Relaxed structures: P63/mmc YCuO2(11-20) on P4/nmm BaHfN2(001)

1 cell of YCuO2(11-20) on 4 of BaHfN2(001), with [1-100] along [110]; the film is strained by +2.8% and −4.3% in the plane and +0.2% along its normal. The learned potential PET-MAD placed the film on the substrate, for up to three pairs of terminations. DFT then relaxed up to 6 Å on each side of the interface, with the rest of the substrate held and the rest of the film rigid, and the same atoms of each slab alone.

The interface (24 Ba, 22 Cu, 24 Hf, 48 N, 44 O and 22 Y atoms), relaxed in r2SCAN+rVV10:
184
Lattice="4.1228 4.1228 0 -8.2456 8.2456 0 0 0 56" pbc="T T F"
Ba 0.004 2.057 6.877
Ba -4.119 6.18 6.877
Ba 0.004 6.18 6.877
Ba -4.119 10.303 6.877
N -2.068 4.116 7.225
N 2.055 4.116 7.225
N -6.191 8.239 7.225
N -2.068 8.239 7.225
Hf -2.062 4.12 9.189
Hf 2.061 4.12 9.189
Hf -6.185 8.243 9.189
Hf -2.062 8.243 9.189
N 0 4.122 9.91
N 4.123 4.122 9.91
N -2.06 6.182 9.912
N 2.063 6.182 9.912
N -4.123 8.244 9.91
N 0 8.244 9.91
N -6.183 10.305 9.912
N -2.06 10.305 9.912
Hf 0.001 2.061 10.621
Hf -4.122 6.184 10.621
Hf 0.001 6.183 10.621
Hf -4.122 10.306 10.621
N 0 2.061 12.6
N -4.123 6.184 12.6
N 0 6.184 12.6
N -4.123 10.307 12.6
Ba -2.061 4.123 12.817
Ba 2.061 4.123 12.817
Ba -6.184 8.246 12.817
Ba -2.061 8.246 12.817
Ba 0 2.061 15.349
Ba -4.123 6.184 15.349
Ba 0 6.184 15.349
Ba -4.123 10.307 15.349
N -2.061 4.123 15.567
N 2.061 4.123 15.567
N -6.184 8.246 15.567
N -2.061 8.246 15.567
Hf -2.061 4.123 17.547
Hf 2.061 4.123 17.547
Hf -6.184 8.246 17.547
Hf -2.061 8.246 17.547
N 0 0 18.261
N -2.061 2.061 18.261
N 2.061 2.061 18.261
N -4.123 4.123 18.261
N 0 4.123 18.261
N -6.184 6.184 18.261
N -2.061 6.184 18.261
N -4.123 8.246 18.261
Hf 0 2.061 18.976
Hf -4.123 6.184 18.976
Hf 0 6.184 18.976
Hf -4.123 10.307 18.976
N 0 2.061 20.956
N -4.123 6.184 20.956
N 0 6.184 20.956
N -4.123 10.307 20.956
Ba -2.061 4.123 21.173
Ba 2.061 4.123 21.173
Ba -6.184 8.246 21.173
Ba -2.061 8.246 21.173
Ba 0 2.061 23.705
Ba -4.123 6.184 23.705
Ba 0 6.184 23.705
Ba -4.123 10.307 23.705
N -2.061 4.123 23.922
N 2.061 4.123 23.922
N -6.184 8.246 23.922
N -2.061 8.246 23.922
Hf -2.053 4.121 25.898
Hf 2.034 4.095 25.902
Hf -6.185 8.255 25.898
Hf -2.039 8.268 25.888
N -4.102 4.125 26.62
N -6.182 6.205 26.619
N -2.014 6.2 26.564
N 2.037 6.162 26.564
N -4.107 8.293 26.564
N -4.144 12.344 26.564
N 2.041 2.048 26.688
N -0.013 4.102 26.687
Hf -4.079 6.228 27.269
Hf 0.012 6.192 27.339
Hf -4.115 10.319 27.34
Hf -0.062 1.999 27.352
N -4.028 6.28 29.189
N -0.188 1.873 29.296
N 0.001 6.24 29.346
N -4.066 10.308 29.346
Ba -1.961 8.346 29.522
Ba 1.925 3.986 29.632
Ba -2.079 4.221 29.56
Ba -6.086 8.229 29.56
Cu 0.03 2.096 31.184
O -0.373 4.084 31.709
Y 0.101 6.221 31.692
O -6.223 9.939 31.708
Y -4.085 10.41 31.694
O -3.481 4.245 31.794
O -6.062 6.833 31.796
Cu -4.618 5.692 31.87
Y -1.881 4.145 33.342
Cu 2.863 4.928 33.308
O -1.372 6.361 33.34
Cu -2.693 7.618 33.337
Y -6.165 8.434 33.343
O -3.948 8.94 33.344
O 1.535 6.136 33.397
O -4.173 11.846 33.397
O -3.385 4.327 35.134
Cu -4.676 5.635 35.082
O -5.983 6.926 35.134
Cu 0.791 2.858 35.228
O -0.502 4.141 35.181
Y 0.059 6.321 35.152
O -6.169 9.813 35.182
Y -3.989 10.374 35.154
Y -1.97 4.216 36.904
Cu 2.827 4.893 36.903
O 1.524 6.172 36.904
O -1.346 6.384 36.905
Cu -2.644 7.667 36.904
Y -6.092 8.341 36.904
O -3.937 8.958 36.904
O -4.124 11.851 36.904
Cu 0.765 2.831 38.667
O -0.537 4.111 38.668
O -3.407 4.322 38.669
Cu -4.706 5.606 38.668
Y 0.091 6.277 38.668
O -5.999 6.896 38.668
O -6.186 9.789 38.668
Y -4.03 10.403 38.668
Y -1.97 4.216 40.432
Cu 2.827 4.893 40.431
O 1.524 6.172 40.432
O -1.346 6.384 40.433
Cu -2.644 7.667 40.431
Y -6.092 8.341 40.431
O -3.937 8.958 40.432
O -4.124 11.851 40.432
Cu 0.765 2.831 42.195
O -0.537 4.111 42.196
O -3.407 4.322 42.196
Cu -4.706 5.606 42.195
Y 0.091 6.277 42.196
O -5.999 6.896 42.195
O -6.186 9.789 42.196
Y -4.03 10.403 42.195
Y -1.97 4.216 43.959
Cu 2.827 4.893 43.958
O 1.524 6.172 43.96
O -1.346 6.384 43.96
Cu -2.644 7.667 43.959
Y -6.092 8.341 43.959
O -3.937 8.958 43.959
O -4.124 11.851 43.959
Cu 0.773 2.84 45.731
O -0.537 4.123 45.717
O -3.407 4.311 45.716
Cu -4.71 5.602 45.732
Y 0.09 6.278 45.693
O -6 6.906 45.716
O -6.186 9.779 45.715
Y -4.032 10.403 45.69
Cu 2.774 4.839 47.461
O 1.512 6.16 47.501
O -1.334 6.396 47.503
Cu -2.593 7.719 47.459
O -3.915 8.98 47.497
O -4.149 11.824 47.5
Y -1.97 4.216 47.554
Y -6.094 8.34 47.553
Cu 0.865 2.932 48.992
Cu -4.798 5.516 48.991
O -3.532 4.242 49.117
O -0.416 4.192 49.124
Y 0.091 6.277 49.121
O -6.068 6.787 49.124
O -6.117 9.9 49.117
Y -4.03 10.399 49.119

The strained slab of P63/mmc YCuO2(11-20) alone (22 Cu, 44 O and 22 Y atoms), relaxed in r2SCAN+rVV10:
88
Lattice="4.1228 4.1228 0 -8.2456 8.2456 0 0 0 30.72" pbc="T T F"
O -3.531 4.246 6.679
O -0.408 4.201 6.674
Y 0.087 6.286 6.675
O -6.066 6.79 6.679
O -6.111 9.911 6.676
Y -4.025 10.4 6.678
Cu 0.883 2.953 6.764
Cu -4.817 5.499 6.767
Y -1.967 4.218 8.238
Y -6.097 8.351 8.239
Cu 2.758 4.826 8.319
O 1.515 6.164 8.29
O -1.335 6.398 8.294
Cu -2.584 7.729 8.323
O -3.915 8.979 8.296
O -4.149 11.828 8.293
Cu 0.782 2.849 10.053
O -0.532 4.126 10.074
O -3.404 4.315 10.074
Cu -4.714 5.598 10.05
Y 0.091 6.283 10.096
O -5.995 6.908 10.072
O -6.184 9.784 10.076
Y -4.027 10.405 10.098
Y -1.967 4.218 11.832
Cu 2.83 4.895 11.831
O 1.527 6.174 11.833
O -1.342 6.386 11.833
Cu -2.641 7.669 11.832
Y -6.089 8.343 11.832
O -3.934 8.96 11.832
O -4.121 11.852 11.832
Cu 0.768 2.833 13.595
O -0.534 4.113 13.596
O -3.404 4.324 13.597
Cu -4.703 5.608 13.596
Y 0.094 6.279 13.596
O -5.995 6.898 13.596
O -6.183 9.791 13.596
Y -4.027 10.405 13.596
Y -1.967 4.218 15.36
Cu 2.83 4.895 15.359
O 1.527 6.174 15.36
O -1.342 6.386 15.361
Cu -2.641 7.669 15.36
Y -6.089 8.343 15.36
O -3.934 8.96 15.36
O -4.121 11.852 15.36
Cu 0.768 2.833 17.123
O -0.534 4.113 17.124
O -3.404 4.324 17.125
Cu -4.703 5.608 17.124
Y 0.094 6.279 17.124
O -5.995 6.898 17.124
O -6.183 9.791 17.124
Y -4.027 10.405 17.123
Y -1.967 4.218 18.887
Cu 2.83 4.895 18.887
O 1.527 6.174 18.888
O -1.342 6.386 18.889
Cu -2.641 7.669 18.887
Y -6.089 8.343 18.887
O -3.934 8.96 18.887
O -4.121 11.852 18.887
O -0.534 4.125 20.645
O -3.404 4.313 20.645
Y 0.093 6.28 20.622
O -5.997 6.908 20.644
O -6.183 9.781 20.643
Y -4.028 10.405 20.619
Cu 0.776 2.842 20.659
Cu -4.707 5.604 20.661
Cu 2.777 4.841 22.389
O 1.515 6.162 22.429
O -1.331 6.398 22.431
Cu -2.59 7.721 22.387
O -3.912 8.982 22.425
O -4.146 11.826 22.429
Y -1.967 4.218 22.482
Y -6.091 8.342 22.481
Cu 0.868 2.934 23.92
Cu -4.795 5.517 23.92
O -3.529 4.243 24.045
Y 0.095 6.279 24.049
O -6.114 9.902 24.045
Y -4.027 10.401 24.047
O -0.413 4.194 24.053
O -6.065 6.789 24.052
